Relaxed crystal structures

TlCuMnTe2 (I-4m2), relaxed in r2SCAN+rVV10:
{"group": "I-4m2", "cell": {"a": 4.2, "c": 14.851}, "sites": [["Tl", "2a", 0, 0, 0], ["Cu", "2c", 0, 0.5, 0.25], ["Mn", "2d", 0, 0.5, 0.75], ["Te", "4e", 0, 0, 0.3624]]}

CsLiMnTe2 (I-4m2), relaxed in r2SCAN+rVV10:
{"group": "I-4m2", "cell": {"a": 4.54, "c": 15.408}, "sites": [["Cs", "2a", 0, 0, 0], ["Li", "2c", 0, 0.5, 0.25], ["Mn", "2d", 0, 0.5, 0.75], ["Te", "4e", 0, 0, 0.3514]]}

Mn2TlAsTe (I4mm), relaxed in r2SCAN+rVV10:
{"group": "I4mm", "cell": {"a": 4.193, "c": 14.456}, "sites": [["Tl", "2a", 0, 0, 0], ["Mn", "4b", 0, 0.5, 0.2868], ["As", "2a", 0, 0, 0.3851], ["Te", "2a", 0, 0, 0.6662]]}

Mn2InAsTe (I4mm), relaxed in r2SCAN+rVV10:
{"group": "I4mm", "cell": {"a": 4.165, "c": 14.52}, "sites": [["In", "2a", 0, 0, 0], ["Mn", "4b", 0, 0.5, 0.296], ["As", "2a", 0, 0, 0.3961], ["Te", "2a", 0, 0, 0.676]]}

Mn2TlAsTe (Cmcm), relaxed in r2SCAN+rVV10:
{"group": "Cmcm", "cell": {"a": 6.056, "b": 14.12, "c": 5.956}, "sites": [["Tl", "4c", 0, 0.7501, 0.25], ["Mn", "8e", 0.2319, 0, 0], ["As", "4c", 0, 0.1042, 0.25], ["Te", "4c", 0, 0.3845, 0.25]]}

Mn2TlAsTe (P4/nmm), relaxed in r2SCAN+rVV10:
{"group": "P4/nmm", "origin": 1, "cell": {"a": 4.189, "c": 14.522}, "sites": [["Mn", "2a", 0, 0, 0], ["Mn", "2b", 0, 0, 0.5], ["As", "2c", 0, 0.5, 0.0996], ["Tl", "2c", 0, 0.5, 0.8011], ["Te", "2c", 0, 0.5, 0.3823]]}

Mn2TlAsTe (P4/mmm), relaxed in r2SCAN+rVV10:
{"group": "P4/mmm", "cell": {"a": 4.221, "c": 14.226}, "sites": [["Tl", "1a", 0, 0, 0], ["Tl", "1d", 0.5, 0.5, 0.5], ["As", "2h", 0.5, 0.5, 0.1356], ["Mn", "4i", 0, 0.5, 0.2318], ["Te", "2g", 0, 0, 0.3568]]}

BaMn2GeTe (I4mm), relaxed in r2SCAN+rVV10:
{"group": "I4mm", "cell": {"a": 4.265, "c": 14.109}, "sites": [["Ba", "2a", 0, 0, 0], ["Mn", "4b", 0, 0.5, 0.2808], ["Ge", "2a", 0, 0, 0.3791], ["Te", "2a", 0, 0, 0.6535]]}

Mn2TlAsTe (I4mm), relaxed in r2SCANh:
{"group": "I4mm", "cell": {"a": 4.283, "c": 14.742}, "sites": [["Tl", "2a", 0, 0, 0], ["Mn", "4b", 0, 0.5, 0.2894], ["As", "2a", 0, 0, 0.3859], ["Te", "2a", 0, 0, 0.6709]]}

Mn2TlAsTe (P3m1), relaxed in r2SCAN+rVV10:
{"group": "P3m1", "cell": {"a": 4.323, "c": 8.191}, "sites": [["Tl", "1a", 0, 0, 0], ["As", "1b", "1/3", "2/3", 0.2405], ["Mn", "1c", "2/3", "1/3", 0.333], ["Mn", "1b", "1/3", "2/3", 0.5403], ["Te", "1c", "2/3", "1/3", 0.6718]]}

Mn2TlAsTe (P4/nmm), relaxed in r2SCAN+rVV10:
{"group": "P4/nmm", "origin": 1, "cell": {"a": 4.219, "c": 14.292}, "sites": [["Tl", "2c", 0, 0.5, 0.0826], ["As", "2c", 0, 0.5, 0.8194], ["Mn", "4f", 0, 0, 0.2818], ["Te", "2c", 0, 0.5, 0.4001]]}
